Relaxed structures: amorphous SiO2/HfO2 with an oxide layer of 75% Cs and 25% Al

Each slab has the added oxide between SiO2 below and HfO2 above. Learned potentials melted, quenched and relaxed it. DFT then relaxed only its middle, for up to 12 steps.

A slab (Al2Cs6Hf24O102Si24), relaxed in r2SCAN:
158
Lattice="10.5 0 0 0 10.5 0 0 0 30" pbc="T T F"
O 2.688 8.373 5.217
O 8.114 7.74 5.314
O 5.634 8.903 5.256
O 8.917 5.226 5.549
O 0.233 7.231 5.538
O 9.83 2.774 5.761
O 2.514 5.866 5.886
Si 4.132 8.754 5.918
O 1.936 1.716 6.037
O 7.098 3.295 5.965
Si 9.237 6.753 5.977
Si 1.753 7.309 6.064
Si 7.04 8.724 6.061
O 4.581 2.198 6.226
O 4.945 4.82 6.207
Si 8.638 3.799 6.262
O 7.721 10.191 6.28
O 3.812 10.216 6.526
O 10.269 0.332 6.633
Si 0.407 1.832 6.588
Si 5.612 3.394 6.63
Si 3.354 1.25 6.738
Si 3.883 5.871 6.782
O 4.424 7.41 6.806
Si 8.854 0.055 7.392
O 9.16 6.843 7.599
O 6.888 8.104 7.582
O 1.863 7.658 7.683
O 8.757 3.938 7.889
O 0.353 2.418 8.127
O 8.46 1.379 8.242
O 5.71 3.415 8.235
O 3.043 1.366 8.306
O 3.432 5.638 8.337
O 9.001 9.326 8.437
Si 8.254 7.881 8.454
Si 9.342 2.672 8.72
Si 2.546 6.866 8.962
O 5.68 1.078 9.245
Si 4.064 1.103 9.593
Si 5.745 2.705 9.67
O 1.273 6.346 9.841
O 7.839 7.583 9.935
O 3.452 7.812 9.882
O 4.216 2.566 10.35
O 9.564 2.637 10.297
O 9.188 5.352 10.332
O 3.705 10.287 10.45
O 6.828 3.383 10.584
Cs 0.543 9.935 10.629
Si 0.119 5.839 10.888
Si 4.098 8.783 11.014
O 5.677 8.461 11.166
Al 7.818 4.665 11.259
Si 7.022 7.543 11.341
O 0.719 4.462 11.575
Si 10.098 3.27 11.719
O 6.746 5.994 11.682
O 10.389 7.064 11.93
O 0.391 2.001 12.366
O 8.023 8.241 12.408
O 3.34 8.591 12.408
O 8.779 3.778 12.484
Cs 4.017 4.975 13.093
Si 9.406 7.659 13.14
O 2.949 1.965 13.348
O 10.175 9.108 13.46
Si 1.38 1.96 13.653
Si 3.616 8.687 14.078
O 4.263 10.151 14.345
Cs 7.507 0.274 14.443
O 9.157 6.777 14.383
O 1.038 0.573 14.478
O 4.408 7.459 14.639
Al 3.972 1.332 14.654
O 0.975 3.086 14.729
O 2.041 8.672 14.658
Si 0.67 9.496 14.672
O 5.409 2.197 15.166
Cs 8.719 4.37 15.673
O 10.365 9.33 16.089
O 3.184 1.707 16.233
Hf 1.245 2.205 16.517
O 9.821 1.363 16.606
Cs 6.389 7.597 17.1
Hf 5.161 2.189 17.161
Si 10.241 10.46 17.287
O 6.466 0.762 17.468
O 1.288 3.804 17.534
Cs 2.054 7.476 17.46
O 6.206 3.768 17.631
O 1.29 0.318 17.703
O 9.299 9.96 18.518
O 3.688 2.365 18.91
O 8.742 2.516 19.039
O 3.25 5.511 19.024
O 8.319 5.619 18.964
O 3.8 9.605 18.975
Hf 7.569 0.663 19.158
Hf 7.279 3.989 19.343
Hf 2.074 3.958 19.367
Hf 2.409 0.434 19.504
O 0.076 7.5 19.719
O 1.197 2.098 19.941
O 5.547 7.318 19.878
O 6.379 2.051 19.96
O 6.621 9.789 20.094
O 0.417 4.5 20.321
O 5.709 4.401 20.536
Hf 9.523 6.038 20.492
O 1.148 9.894 20.487
Hf 4.351 5.97 20.606
Hf 4.824 9.058 20.57
Hf 9.85 9.182 20.592
Hf 9.898 2.567 20.685
Hf 4.668 2.552 20.758
O 8.926 0.666 20.98
O 3.687 0.7 21.125
O 3.239 4.014 21.169
O 8.515 4.082 21.166
O 3.39 7.652 21.233
O 8.572 7.682 21.244
O 4.587 2.389 22.808
O 9.838 2.381 22.811
O 4.593 5.881 22.808
O 9.842 5.884 22.808
O 4.592 9.379 22.811
O 9.841 9.381 22.81
O 2.062 2.382 23.006
O 7.312 2.382 23.005
O 2.068 5.884 23
O 7.317 5.884 23.007
O 2.065 9.383 23.006
O 7.315 9.381 23.002
Hf 3.178 0.633 23.295
Hf 8.429 0.633 23.294
Hf 3.18 4.133 23.292
Hf 8.429 4.133 23.294
Hf 3.184 7.633 23.294
Hf 8.433 7.633 23.295
Hf 0.592 2.381 24.394
Hf 5.841 2.383 24.392
Hf 0.599 5.882 24.39
Hf 5.846 5.882 24.394
Hf 0.596 9.38 24.394
Hf 5.849 9.381 24.392
O 1.742 0.631 24.821
O 4.552 0.638 24.763
O 6.992 0.631 24.817
O 9.801 0.633 24.767
O 1.742 4.133 24.815
O 4.549 4.135 24.769
O 6.991 4.131 24.818
O 9.802 4.135 24.765
O 1.748 7.631 24.817
O 4.557 7.632 24.768
O 6.998 7.634 24.82
O 9.808 7.634 24.768

A slab (Al2Cs6Hf24O102Si24), relaxed in r2SCAN:
158
Lattice="10.5 0 0 0 10.5 0 0 0 30" pbc="T T F"
O 8.064 9.692 5.194
O 6.904 7.275 5.435
O 8.141 2.042 5.635
O 1.685 6.778 5.705
O 9.667 7.594 5.709
O 1.143 9.414 5.699
O 4.306 6.373 5.831
Si 8.178 8.204 5.899
O 1.596 1.596 6.012
O 2.412 4.269 6.073
Si 8.206 0.493 6.188
Si 0.683 7.931 6.232
O 10.346 3.455 6.387
Si 2.838 5.842 6.358
Si 5.647 7.048 6.487
Si 0.858 0.258 6.58
Si 1.409 3.101 6.646
O 9.749 0.4 6.703
Si 8.802 3.103 6.712
O 8.108 4.556 6.886
O 5.395 8.51 7.216
O 6.993 0.261 7.283
O 7.948 8.412 7.519
O 6.148 6.028 7.635
O 0.767 7.976 7.863
O 2.857 6.079 7.952
Si 6.639 9.309 7.952
O 8.52 2.298 8.108
O 1.36 10.481 8.103
O 1.627 2.932 8.232
Si 7.375 5.182 8.204
Si 0.899 9.18 8.954
O 6.852 3.969 9.137
O 8.339 6.021 9.216
Si 7.726 2.635 9.504
Si 3.293 5.787 9.478
O 6.393 9.398 9.521
O 9.925 9.397 9.613
Si 1.893 3.299 9.743
O 3.255 4.189 9.771
O 4.726 6.457 9.853
O 6.618 1.655 10.132
O 1.926 9.033 10.208
O 0.629 4.151 10.264
O 1.945 1.962 10.643
O 8.923 2.747 10.602
O 2.272 6.398 10.588
Si 8.292 6.135 10.843
Si 9.408 9.066 11.105
Si 6.509 9.528 11.132
O 8.946 7.54 11.241
Si 9.954 3.759 11.308
Si 5.399 6.668 11.318
O 6.787 5.864 11.396
O 4.328 2.104 11.511
O 8.07 9.864 11.504
Si 5.917 1.736 11.649
O 9.186 5.109 11.665
O 5.841 8.167 11.687
Si 1.74 9.258 11.813
O 5.702 0.126 11.944
Si 2.861 1.651 11.943
O 0.14 9.43 12.11
Si 2.617 6.401 12.175
O 2.575 0.065 12.313
O 4.246 6.213 12.388
O 2.248 7.937 12.649
O 6.688 2.551 12.719
O 0.086 3.229 12.688
O 1.888 5.215 12.964
O 2.488 2.57 13.229
Si 1.366 3.745 13.606
Cs 8.796 1.192 14.241
Cs 5.051 3.834 14.718
O 1.124 3.869 15.127
Cs 3.193 9.631 15.432
O 0.521 9.96 15.923
Cs 1.453 6.474 16.45
Cs 7.411 7.053 16.61
O 7.861 9.905 16.649
O 6.502 1.81 16.697
Cs 2.266 2.184 17.185
O 4.07 4.805 17.287
Hf 9.775 10.034 17.333
Al 6.72 0.28 17.621
O 8.853 4.584 17.555
O 9.377 1.687 17.676
Hf 7.724 2.931 17.822
O 9.58 8.216 18.079
O 5.752 9.779 18.74
O 2.852 9.692 18.846
O 6.081 3.576 18.975
O 7.464 1.079 19.074
Hf 4.578 5.11 19.051
O 5.815 6.8 19.133
O 0.606 6.451 19.165
O 3.271 6.811 19.167
O 0.165 10.427 19.235
O 0.578 3.13 19.3
Hf 9.911 4.848 19.29
Hf 4.264 8.503 19.546
Hf 9.618 1.572 19.824
Al 9.645 7.853 19.788
O 8.526 3.4 19.869
O 8.689 6.266 20.103
O 2.831 1.419 20.441
O 3.081 4.627 20.412
O 8.136 8.67 20.471
Hf 1.8 10.181 20.534
Hf 1.87 6.629 20.713
Hf 6.91 10.299 20.715
Hf 6.772 2.969 20.83
Hf 6.928 6.862 20.789
Hf 1.888 3.072 20.859
O 0.389 8.243 21.052
O 2.946 8.482 21.094
O 5.617 1.392 21.239
O 0.516 4.916 21.25
O 5.985 4.943 21.208
O 5.658 8.524 21.208
O 8.241 1.275 21.306
O 0.469 1.434 21.314
O 1.612 3.169 22.887
O 6.868 3.165 22.895
O 1.617 6.664 22.887
O 6.867 6.659 22.891
O 1.612 10.162 22.886
O 6.862 10.168 22.893
O 4.338 3.165 23.08
O 9.588 3.169 23.091
O 4.34 6.665 23.088
O 9.589 6.668 23.083
O 4.336 10.167 23.088
O 9.582 10.165 23.078
Hf 0.198 1.415 23.367
Hf 5.453 1.417 23.378
Hf 0.203 4.919 23.372
Hf 5.455 4.914 23.375
Hf 0.202 8.418 23.368
Hf 5.45 8.416 23.375
Hf 2.864 3.164 24.471
Hf 8.116 3.166 24.481
Hf 2.864 6.664 24.474
Hf 8.118 6.665 24.476
Hf 2.861 10.165 24.473
Hf 8.116 10.164 24.475
O 1.565 1.415 24.839
O 1.567 4.92 24.849
O 1.569 8.417 24.843
O 6.821 8.415 24.845
O 4.007 1.419 24.899
O 6.818 1.419 24.854
O 9.26 1.411 24.895
O 4.009 4.911 24.894
O 6.819 4.915 24.853
O 9.262 4.92 24.899
O 4.01 8.414 24.899
O 9.263 8.418 24.896

A slab (Al2Cs6Hf24O102Si24), relaxed in r2SCAN:
158
Lattice="10.5 0 0 0 10.5 0 0 0 30" pbc="T T F"
O 5.563 3.87 5.199
O 8.309 4.967 5.213
O 2.836 3.386 5.434
O 0.028 6.51 5.473
O 0.514 9.245 5.589
O 0.252 3.848 5.697
O 1.137 1.319 5.891
Si 7.028 4.199 5.901
Si 9.777 5.136 5.935
O 6.629 0.207 6.094
O 9.182 0.542 6.113
O 7.637 2.713 6.109
Si 4.324 3.213 6.075
O 4.456 1.588 6.204
Si 1.472 2.885 6.17
Si 0.607 7.782 6.303
O 4.326 9.26 6.253
Si 0.201 0.11 6.424
Si 5.103 0.162 6.646
Si 7.81 1.194 6.609
O 2.194 7.564 6.621
O 6.644 5.121 7.196
Si 3.623 8.075 7.192
O 4.559 6.758 7.405
O 4.365 4.037 7.498
O 9.522 5.233 7.522
O 10.154 7.907 7.626
O 1.792 2.909 7.761
Si 5.218 5.362 7.964
O 0.399 10.289 8.046
O 7.838 1.337 8.211
O 5.194 0.178 8.253
O 3.38 8.829 8.617
Si 10.381 8.952 8.858
Si 9.327 4.7 9.049
Si 1.48 3.105 9.323
O 7.971 3.787 9.315
Si 4.508 9.746 9.349
O 10.481 3.667 9.418
Si 7.726 2.16 9.582
O 5.386 5.492 9.583
O 2.469 4.305 9.815
O 0.913 8.032 9.754
O 5.659 8.719 9.869
O 9.21 9.345 9.887
O 9.592 6 10.053
O 6.371 1.643 10.329
O 1.571 1.882 10.375
O 4.119 0.277 10.544
O 8.928 1.636 10.501
Si 0.265 6.921 10.755
Si 5.347 5.526 11.227
Si 5.378 0.889 11.415
Si 2.421 4.765 11.365
Si 6.141 8.493 11.391
O 1.38 6.029 11.492
Si 9.041 9.03 11.485
O 7.691 8.201 11.629
O 6.347 4.396 11.822
O 3.868 5.247 11.805
O 5.528 7.055 11.831
O 10.148 7.904 11.93
Si 9.01 1.489 12.096
Si 1.51 1.987 12.058
O 5.883 9.953 12.122
O 1.946 3.568 12.302
O 9.029 10.36 12.396
O 5.212 2.032 12.539
O 10.423 2.069 12.545
O 2.277 0.879 12.828
O 7.81 2.319 12.804
Si 6.359 3.183 12.996
Cs 9.739 4.814 13.607
Cs 2.156 8.835 13.867
O 6.161 3.761 14.425
O 1.005 3.679 15.163
Cs 3.471 2.233 15.338
Cs 4.315 6.163 16.241
Cs 9.68 1.524 16.293
O 1.004 6.457 16.279
Al 1.038 4.67 16.552
Cs 8.284 6.634 16.562
Al 1.039 7.912 17.227
O 2.575 8.8 17.203
O 10.053 8.886 17.249
O 2.551 4.244 17.423
O 10.029 4.256 17.433
O 1.026 7.741 18.996
O 4.745 8.039 19.027
O 4.59 0.033 19.122
O 8.058 0.047 19.111
O 4.705 2.835 19.113
O 7.93 2.84 19.107
O 4.706 5.356 19.145
O 7.94 8.052 19.074
O 1.085 10.402 19.149
O 7.927 5.369 19.176
Hf 2.927 9.178 19.165
Hf 9.758 9.182 19.249
Hf 3.013 4.144 19.313
Hf 9.619 4.157 19.329
O 1.067 4.962 19.498
Hf 6.324 9.251 19.576
Hf 6.317 3.97 19.665
O 10.054 2.431 20.337
O 2.595 2.449 20.378
Hf 4.519 1.399 20.605
Hf 8.116 1.401 20.6
Hf 1.084 1.137 20.715
Hf 1.075 6.572 20.685
Hf 4.584 6.715 20.68
Hf 8.061 6.72 20.713
O 2.825 7.8 20.712
O 9.825 7.799 20.794
O 6.321 2.524 21.04
O 6.317 7.863 21.04
O 2.879 0.019 21.123
O 9.77 0.015 21.116
O 6.325 0.056 21.111
O 2.952 5.306 21.132
O 9.691 5.301 21.145
O 6.315 5.311 21.196
O 1.065 1.203 22.798
O 4.57 1.2 22.797
O 8.068 1.204 22.798
O 1.074 6.453 22.811
O 4.573 6.452 22.811
O 8.075 6.457 22.817
O 1.069 3.926 23.003
O 4.572 3.925 23
O 8.071 3.929 23.006
O 1.073 9.173 22.995
O 4.572 9.171 22.996
O 8.072 9.176 23.004
Hf 2.821 5.041 23.292
Hf 6.321 5.043 23.297
Hf 9.822 5.044 23.299
Hf 2.822 10.289 23.278
Hf 6.321 10.289 23.282
Hf 9.823 10.291 23.28
Hf 1.068 2.451 24.386
Hf 4.57 2.451 24.385
Hf 8.069 2.451 24.387
Hf 1.075 7.706 24.393
Hf 4.572 7.705 24.394
Hf 8.075 7.708 24.4
O 2.82 1.158 24.749
O 6.318 1.156 24.754
O 9.817 1.156 24.755
O 2.819 3.599 24.815
O 6.318 3.598 24.819
O 9.819 3.598 24.82
O 2.825 6.41 24.766
O 6.322 6.41 24.772
O 9.83 6.41 24.775
O 2.823 8.855 24.814
O 6.321 8.853 24.815
O 9.826 8.854 24.814

A slab (Al2Cs6Hf24O102Si24), relaxed in r2SCAN:
158
Lattice="10.5 0 0 0 10.5 0 0 0 30" pbc="T T F"
O 8.124 0.929 5.208
O 9.106 3.44 5.409
O 7.974 6.078 5.352
O 7.489 8.835 5.425
O 5.513 0.102 5.522
O 0.269 1.223 5.48
Si 9.298 1.867 5.846
Si 7.098 10.354 5.87
O 2.879 0.58 6.021
O 4.642 2.486 6.113
Si 8.251 4.642 6.131
O 5.643 7.14 6.146
Si 7.268 7.373 6.106
O 6.774 4.021 6.331
O 1.047 9.253 6.285
Si 1.318 0.357 6.401
Si 4.408 0.924 6.405
O 4.247 4.987 6.368
O 2.831 7.26 6.464
Si 5.257 3.793 6.8
Si 4.265 6.544 6.788
Si 1.547 7.996 7.191
O 7.22 0.104 7.482
O 9.171 1.807 7.467
O 9.016 5.047 7.52
O 0.276 7.023 7.474
O 8.074 7.434 7.539
O 1.049 0.831 7.938
O 4.71 0.629 7.995
Si 9.333 6.546 8.094
O 5.75 8.758 8.298
O 5.366 3.629 8.412
O 4.401 6.579 8.41
Si 6.03 10.327 8.536
Si 10.263 1.562 8.619
O 2.059 8.61 8.599
O 2.837 3.448 8.972
O 0.172 3.059 9.148
Si 5.16 7.668 9.303
Si 4.312 3.388 9.613
O 9.354 6.531 9.716
O 9.717 0.677 9.844
Si 1.519 3.542 9.886
O 6.364 0.111 10.076
Si 2.595 8.847 10.108
O 6.312 7.041 10.221
O 1.379 5.078 10.35
O 4.15 8.449 10.272
O 4.231 1.981 10.423
O 4.575 4.626 10.633
O 2.512 10.395 10.558
O 1.891 7.71 11.018
O 9.674 8.77 11.014
O 1.772 2.507 11.107
Si 2.904 1.33 11.215
Si 9.434 7.204 11.216
Si 9.746 10.402 11.345
Si 1.611 6.195 11.504
Cs 8.454 3.338 11.713
Si 6.663 10.447 11.682
Si 6.502 7.308 11.811
O 8.223 0.233 11.896
O 0.087 6.396 12.087
O 8.059 6.881 12.059
O 6.293 8.899 12.147
Si 4.404 5.024 12.195
O 0.341 0.382 12.326
O 2.875 5.643 12.409
O 5.955 1.179 12.469
O 5.485 6.233 12.547
O 3.386 1.28 12.749
O 4.728 3.646 13
Si 4.765 1.968 13.321
O 4.92 1.811 14.856
Cs 1.253 2.304 15.077
Cs 1.988 8.31 15.063
O 0.79 5.148 15.91
O 4.045 9.578 16.305
Cs 8.201 4.632 16.454
Cs 4.511 4.754 16.604
Hf 4.927 0.943 16.768
Cs 9.121 9.846 16.939
O 9.805 2.277 17.067
O 6.4 10.073 17.1
O 3.142 1.916 17.224
O 6.342 2.314 17.319
Al 5.261 8.774 17.267
O 5.995 7.192 17.527
O 2.473 7.007 17.576
Hf 1.204 5.465 17.708
O 2.262 4.119 18.702
O 4.735 0.925 18.932
Hf 9.735 2.575 18.899
O 10.294 4.656 18.896
O 4.648 8.818 19.048
O 1.543 9.368 19.056
Hf 3.07 2.262 19.16
Hf 6.516 2.161 19.299
O 4.818 3.456 19.284
O 7.961 3.614 19.262
O 7.957 8.517 19.285
O 8.496 1.004 19.416
Hf 2.752 7.78 19.405
Hf 6.31 7.423 19.53
O 0.962 1.787 19.741
O 4.35 6.452 19.988
O 1.428 6.415 20.1
O 6.871 5.764 20.464
Hf 1.106 4.586 20.621
Hf 8.069 9.937 20.648
Hf 4.675 10.205 20.661
Hf 1.283 10.371 20.698
O 6.399 0.737 20.822
O 3.075 0.95 20.827
Hf 4.843 4.743 20.781
Al 7.999 4.422 20.912
O 2.94 3.796 21.173
O 9.746 3.802 21.217
O 6.269 8.731 21.204
O 2.905 8.902 21.206
O 9.968 9.454 21.158
O 6.472 3.455 21.272
O 4.648 10.072 22.848
O 1.152 4.815 22.855
O 4.649 4.824 22.853
O 8.148 4.825 22.856
O 1.148 10.066 22.852
O 8.148 10.073 22.85
O 1.15 2.29 23.046
O 4.649 2.298 23.049
O 8.152 2.299 23.044
O 1.149 7.539 23.037
O 8.148 7.546 23.049
O 4.65 7.546 23.051
Hf 2.899 3.411 23.338
Hf 6.4 3.415 23.334
Hf 9.902 3.413 23.337
Hf 2.898 8.66 23.33
Hf 6.398 8.663 23.336
Hf 9.899 8.662 23.331
Hf 1.148 0.822 24.437
Hf 4.648 0.825 24.434
Hf 8.149 0.829 24.433
Hf 1.149 6.077 24.435
Hf 4.648 6.075 24.439
Hf 8.148 6.078 24.44
O 2.901 4.782 24.81
O 6.397 4.784 24.808
O 9.899 4.784 24.808
O 2.897 10.03 24.802
O 6.396 10.035 24.805
O 9.898 10.032 24.804
O 2.897 1.972 24.866
O 6.401 1.975 24.858
O 9.899 1.974 24.863
O 2.894 7.224 24.861
O 6.399 7.226 24.867
O 9.902 7.226 24.86

A slab (Al2Cs6Hf24O102Si24), relaxed in r2SCAN:
158
Lattice="10.5 0 0 0 10.5 0 0 0 30" pbc="T T F"
O 7.371 4.934 5.301
O 4.651 5.591 5.273
O 1.428 1.684 5.548
O 9.384 2.866 5.542
O 2.756 3.813 5.509
O 6.246 7.569 5.487
O 9.777 0.232 5.812
Si 6.162 5.963 5.79
O 4.251 1.66 5.974
Si 10.389 1.69 6.116
Si 8.045 3.649 6.129
Si 3.29 5.213 6.091
O 2.093 6.323 6.104
O 6.211 10.37 6.113
Si 2.782 2.344 6.197
O 6.855 2.518 6.152
O 8.3 8.687 6.261
Si 6.706 8.83 6.433
O 0.492 8.458 6.451
Si 5.757 1.38 6.588
Si 9.676 9.382 6.696
Si 1.117 7.121 7.142
O 6.214 5.723 7.395
O 8.59 4.231 7.569
O 3.717 4.89 7.621
O 10.267 6.33 7.628
O 10.495 1.789 7.748
O 2.528 2.356 7.815
O 6.161 8.542 7.93
O 5.701 1.542 8.2
O 9.468 9.701 8.267
O 0.676 4.146 8.433
Si 9.78 4.975 8.394
Si 5.046 5.304 8.427
O 2.06 7.514 8.413
Si 1.121 2.605 8.589
O 4.704 6.67 9.227
O 5.538 4.052 9.286
Si 5.412 8.133 9.285
Si 5.533 2.445 9.557
O 4.393 9.341 9.721
Si 9.814 9.591 9.81
O 9.284 5.258 9.926
O 1.436 2.008 10.044
Si 1.675 7.701 9.988
O 0.819 9.064 9.992
O 4.105 2.117 10.231
O 1.019 6.334 10.526
O 6.392 7.984 10.547
O 9.632 0.49 10.583
O 6.726 2.194 10.602
O 8.916 8.465 10.557
Si 2.749 1.768 10.995
O 2.773 8.01 11.131
Si 10.255 5.598 11.206
Si 3.689 9.338 11.206
O 2.885 0.211 11.475
O 6.77 10.383 11.604
O 0.147 4.21 11.935
Si 6.336 8.886 11.887
Si 6.797 1.464 12.082
Si 9.629 0.648 12.202
O 2.462 2.819 12.204
Si 8.966 8.202 12.161
O 9.612 6.692 12.284
O 4.78 8.968 12.377
O 8.353 1.526 12.647
O 0.359 1.54 12.706
O 7.463 8.156 12.826
O 9.68 9.569 12.778
Si 0.959 3.065 12.851
O 5.809 1.966 13.167
Cs 4.439 4.353 13.845
O 0.989 3.542 14.329
Cs 8.346 4.507 14.39
Cs 2.102 7.942 15.401
Cs 7.302 10.351 15.649
Al 1.109 4.387 15.928
O 2.707 5.118 15.897
O 10.306 5.55 15.914
Cs 2.92 1.08 16.701
O 0.856 3.188 17.152
O 8.56 7.529 17.221
Al 9.934 6.446 17.405
O 4.028 7.281 17.447
O 4.401 3.305 17.492
Hf 3.855 5.301 17.571
O 6.153 8.996 17.633
O 0.846 7.423 17.742
Cs 7.8 3.183 17.894
O 9.974 5.154 18.725
Hf 7.862 8.735 18.707
O 9.859 9.839 18.734
O 5.505 5.062 18.88
Hf 4.626 8.62 18.888
O 4.665 0.308 19.001
O 7.624 0.352 19.021
O 2.546 4.824 18.969
O 2.576 9.377 19.021
Hf 0.832 3.397 19.131
Hf 0.765 8.547 19.346
O 2.375 2.106 19.441
Hf 4.473 3.1 19.587
O 9.88 2.242 19.79
O 6.426 7.777 19.837
O 6.308 2.524 19.947
O 9.226 7.635 19.892
O 4.047 7.05 20.244
Hf 9.411 0.434 20.388
Hf 2.894 0.39 20.53
Hf 6.045 0.625 20.518
Hf 9.655 5.889 20.613
Hf 5.951 5.987 20.572
Hf 2.575 5.876 20.73
O 1.03 7.101 20.742
O 7.801 5.125 20.918
O 0.833 4.5 21.011
O 0.82 10.085 20.956
O 4.272 1.748 21.11
O 4.302 4.572 21.105
O 4.434 9.629 21.112
O 7.794 9.946 21.177
O 2.583 0.508 22.742
O 6.077 0.506 22.736
O 9.586 0.509 22.734
O 2.583 5.756 22.738
O 6.08 5.757 22.738
O 9.584 5.76 22.736
O 2.581 3.234 22.932
O 6.078 3.235 22.927
O 9.58 3.237 22.929
O 2.583 8.483 22.93
O 6.079 8.485 22.934
O 9.583 8.489 22.93
Hf 0.83 4.354 23.222
Hf 4.329 4.355 23.223
Hf 7.83 4.354 23.222
Hf 0.834 9.605 23.223
Hf 4.33 9.604 23.227
Hf 7.831 9.603 23.221
Hf 2.58 1.77 24.324
Hf 6.079 1.769 24.317
Hf 9.58 1.768 24.317
Hf 2.581 7.019 24.321
Hf 6.08 7.018 24.322
Hf 9.582 7.021 24.318
O 0.831 0.48 24.693
O 4.332 0.48 24.696
O 7.832 0.479 24.687
O 0.828 2.921 24.747
O 4.33 2.922 24.75
O 7.828 2.919 24.743
O 0.831 5.731 24.69
O 4.33 5.729 24.694
O 7.832 5.73 24.69
O 0.831 8.172 24.748
O 7.831 8.17 24.747
O 4.329 8.171 24.754

A slab (Al2Cs6Hf24O102Si24), relaxed in r2SCAN:
158
Lattice="10.5 0 0 0 10.5 0 0 0 30" pbc="T T F"
O 0.847 8.879 5.133
O 0.932 1.259 5.348
O 0.265 6.257 5.459
O 2.784 7.264 5.475
Si 1.23 7.497 5.903
Si 0.783 10.255 5.984
O 1.045 3.868 6.053
O 8.918 4.305 6.122
O 5.348 8.243 6.085
O 4.71 5.647 6.213
Si 4.135 7.156 6.332
Si 10.377 4.962 6.366
Si 1.398 2.364 6.477
O 9.794 10.191 6.58
O 8.168 1.87 6.703
O 2.973 2.084 6.779
O 4.761 0.127 6.869
O 6.418 3.913 6.9
O 2.071 10.156 7.002
Si 7.937 3.423 7.077
O 7.31 9.97 7.085
Si 5.804 9.42 7.153
Si 8.584 0.428 7.327
Si 3.33 0.616 7.408
Si 5.347 4.935 7.528
O 1.03 7.616 7.532
O 0.608 2.029 7.858
O 10.328 5.417 7.929
O 3.703 7.353 7.891
O 4.253 4.157 8.437
O 8.192 3.64 8.65
O 5.888 6.121 8.55
Si 0.256 6.779 8.697
O 5.713 8.797 8.657
O 9.165 0.664 8.849
Si 4.938 7.411 8.947
O 3.46 0.611 9.016
O 9.381 7.262 9.326
Si 0.046 1.501 9.473
O 1.369 6.703 9.879
O 1.555 1.946 10.144
Si 4.329 4.137 10.086
O 7.969 9.218 10.147
Si 8.22 3.208 10.186
Si 3.042 1.422 10.322
O 9.736 2.683 10.38
O 4.129 7.332 10.351
O 7.095 2.03 10.503
O 4.09 2.628 10.564
Si 8.533 7.745 10.589
O 0.005 0.175 10.673
O 3.088 4.986 10.653
Si 2.713 6.581 10.806
O 5.664 4.673 10.862
O 7.556 6.552 11.044
Si 9.127 9.959 11.095
Si 7.188 4.981 11.379
O 5.696 10.198 11.359
Si 6.774 0.924 11.633
O 3.235 0.603 11.738
O 9.504 8.45 11.74
O 8.232 0.387 12.14
O 2.371 6.919 12.308
Cs 1.139 3.716 12.411
Si 4.645 0.291 12.488
O 5.76 1.512 12.834
O 7.289 4.832 13.005
Cs 1.143 9.189 13.511
O 4.269 9.964 13.809
O 8.379 7.005 14.146
Si 8.164 5.438 14.3
O 9.557 4.594 14.39
Cs 4.285 6.432 14.375
O 0.381 1.916 15.168
Cs 7.301 2.072 15.407
Si 4.02 10.263 15.448
O 3.025 1.038 15.61
O 7.268 5.113 15.633
Hf 0.317 3.807 15.776
O 3.156 8.955 15.911
O 2.086 4.685 15.992
Cs 7.885 8.898 16.08
O 5.44 10.462 16.126
Al 1.469 1.235 16.394
O 4.87 3.898 16.652
O 9.574 3.988 17.254
Hf 6.222 5.121 17.333
O 1.33 2.688 17.414
O 5.952 7.069 17.379
Al 2.196 8.876 17.368
O 1.102 10.343 17.423
O 1.096 7.547 17.542
Hf 3.113 3.904 17.595
O 9.237 1.75 18.475
O 3.629 2.224 18.634
O 4.12 5.485 18.708
O 3.456 8.693 18.673
O 9.141 8.837 18.827
O 7.103 4.534 18.984
Hf 10.334 3.394 19.055
O 9.731 5.552 19.084
Hf 5.284 7.723 19.1
Hf 10.203 0.204 19.206
Hf 0.123 7.361 19.201
O 1.792 4.218 19.422
O 6.291 9.357 19.512
Cs 6.506 1.798 19.877
O 0.961 9.261 19.94
O 0.902 1.69 19.986
O 6.813 6.966 20.247
Hf 2.83 1.98 20.387
Hf 3.045 5.419 20.434
Hf 8.19 5.411 20.416
O 1.657 6.906 20.421
Hf 7.926 8.785 20.487
Hf 2.717 8.819 20.567
O 3.609 0.165 20.904
O 9.293 3.724 20.864
O 4.132 7.243 20.903
O 9.065 10.484 20.889
O 3.892 3.631 21.033
O 9.253 7.201 20.986
O 2.727 1.899 22.618
O 7.974 1.897 22.614
O 2.722 5.391 22.62
O 7.971 5.391 22.622
O 2.725 8.89 22.621
O 7.973 8.888 22.62
O -0.001 1.894 22.815
O 5.251 1.892 22.81
O 5.248 5.391 22.817
O 10.497 5.393 22.823
O -0.001 8.89 22.818
O 5.249 8.891 22.815
Hf 4.137 0.142 23.104
Hf 9.387 0.142 23.102
Hf 4.133 3.641 23.103
Hf 9.384 3.642 23.107
Hf 4.134 7.14 23.104
Hf 9.384 7.142 23.11
Hf 1.471 1.893 24.202
Hf 6.721 1.893 24.199
Hf 1.47 5.391 24.207
Hf 6.719 5.391 24.205
Hf 1.47 8.89 24.205
Hf 6.719 8.89 24.203
O 0.324 0.143 24.628
O 2.765 0.144 24.574
O 5.574 0.144 24.628
O 8.013 0.144 24.569
O 0.322 3.64 24.634
O 2.762 3.641 24.576
O 5.572 3.641 24.628
O 8.013 3.641 24.579
O 0.322 7.144 24.638
O 2.762 7.141 24.575
O 5.571 7.142 24.631
O 8.011 7.142 24.58
